Zr2HgN (Cmcm)

Zr2HgN was derived from Zr2ZnN (Cmcm; itself a constructed crystal) by replacing Zn by Hg.

Structure relaxed by r2SCAN in a DFT program. Relaxed separately: the hybrid HSE06, PBEsol and r2SCAN+D3(BJ)+SOC.

Computing times, on virtual CPUs of a shared AMD EPYC server
Method | k-points | One run
r2SCAN | 11×8×11 | 2.6 min on 1 CPU
PBEsol | 11×8×11 | 87 s on 1 CPU
r2SCAN+D3(BJ)+SOC | 11×8×11 | 1.8 min on 4 CPUs
HSE06 | 9×7×9 | 54 s on 12 CPUs
HISS | 9×7×9 | 86 s on 12 CPUs
One run is the wall time to compute the 8-atom cell from scratch, at fixed geometry with those k-points, plus any analysis of its bands, orbitals and charges, which differs between methods.

HSE06 tends to make a metal's bands too wide and its moments too large, so a GGA is often nearer to measurement. The density of states is a broadened average over interpolated bands, and can be 20% or more from the value at the Fermi level itself.

data_Zr2HgN
_symmetry_space_group_name_H-M 'Cmcm'
_symmetry_Int_Tables_number 63
_cell_length_a 3.293
_cell_length_b 17.895
_cell_length_c 4.571
_cell_angle_alpha 90
_cell_angle_beta 90
_cell_angle_gamma 90
loop_
_atom_site_label
_atom_site_fract_x
_atom_site_fract_y
_atom_site_fract_z
N1 0 0.3003 0.25
Hg1 0 0.5464 0.25
Zr1 0 0.1141 0.75
Zr2 0 0.7127 0.25

Property | r2SCAN | HSE06 | PBEsol | r2SCAN+D3(BJ)+SOC
Formation energy (eV/atom) | −1.150 | −1.126 | −1.188 | −1.244
Volume per atom (Å³) | 16.84 | 16.69 | 16.38 | 16.51
Bulk modulus (GPa) | n/a | n/a | 155 | n/a
Density of states at E_F (states/eV per atom) | 0.49 | 0.40 | 0.52 | 0.47
Shear modulus (GPa) | n/a | n/a | 70 | n/a
Debye temperature from elasticity (K) | n/a | n/a | 345 | n/a
Highest phonon at Γ (cm⁻¹) | 524 | 542 | 545 | n/a

It has no band gap in r2SCAN, and the states at the Fermi level are mainly Zr d. It has none in HSE06 or HISS either.

At 0 K, r2SCAN finds no imaginary vibration at the zone centre.